In5Sb2PS3 (Pmm2)

This crystal was modelled from In5As3S3 (Pmm2; itself a constructed crystal) by replacing As by Sb, then replacing 33.3% of the Sb by P in an ordered pattern.

How was it computed?
VASP relaxed the cell in HSE06, with PBE PAW potentials (P, S, In_d, Sb_GW), a 450 eV cutoff, Gaussian smearing of 0.02 eV, 25% exact exchange screened at 0.2 1/Å, and energies, forces and stresses corrected to twice the k-points along each axis by r2SCAN's change. A copy was also relaxed with r2SCAN (VASP).

Computing times, on virtual CPUs of a shared Intel Xeon server
Method | k-points | One run
HSE06 (VASP) | 3×1×2 | not given
r2SCAN (VASP) | 6×2×4 | not given
SCAN (GPAW) | 6×2×4 | 5.7 min on 8 CPUs
TM (VASP) | 6×2×4 | not given
sX-LDA (VASP) | 3×1×2 | not given
One run is the wall time to compute the 11-atom cell from scratch, at fixed geometry with those k-points, plus any analysis of its bands, orbitals and charges, which differs between methods. Semilocal runs correct the energies, forces and stresses of HSE06 (VASP) for a coarse k-mesh, and a single run's time leaves them out.

Spin-orbit coupling is left out of the properties listed below, though the crystal holds Sb. The formation energy's elemental references include orthorhombic P and the S8 molecule. Optical values are for the mean permittivity over polarisations, from direct transitions, broadened by 0.1 eV or more, and lack excitons, local fields and phonons. They have a k-mesh of their own (10×4×6), which can leave them a few per cent off. For HSE06 they come from its own bands, often on a coarser mesh. The onset of absorption is not the band gap. In tests on known crystals, it was typically 23% too low in PBEsol and 8% too low in r2SCAN, but 9% too high with the hybrid HSE06. The HSE06 k-mesh is coarse, which can put its gap about 0.1 eV off.

Where are the atoms?
{"space_group": "Pmm2 (No. 25)", "abc_angstrom": [4.294, 12.998, 6.191], "angles": [90, 90, 90], "sites": [["S", "1b", 0, 0.5, 0.8258], ["S", "2h", 0.5, 0.3287, 0.2685], ["P", "1c", 0.5, 0, 0.2532], ["Sb", "2g", 0, 0.1762, 0.7628], ["In", "1a", 0, 0, 0.0206], ["In", "2g", 0, 0.3473, 0.041], ["In", "2h", 0.5, 0.1642, 0.4829]]}

What is known of its stability?
At 0 K, the machine-learned potential PET-OMat-S finds no imaginary vibration in a supercell of 44 atoms. Its HSE06 energy of mixing from In5Sb3S3 and In5P3S3 in the Pmm2 structure is +16 meV/atom.

What does the calculation predict?
Property | Method and value
Band gap (eV) | HSE06 gives 0.82, r2SCAN gives 0.44
Formation energy (eV/atom) | HSE06 gives −0.377, r2SCAN gives −0.424
Volume per atom (Å³) | HSE06 gives 31.41, r2SCAN gives 31.37
Onset of strong absorption (10 per μm), in eV | HSE06 gives 2.50, r2SCAN gives 2.13

In HSE06 the gap is direct; the valence edge is mainly Sb p. Local-orbital LDA in the program SIESTA disagrees on the band gap, giving 0.05 eV. All-electron PBEsol in the program Elk disagrees on the band gap, giving 0.06 eV.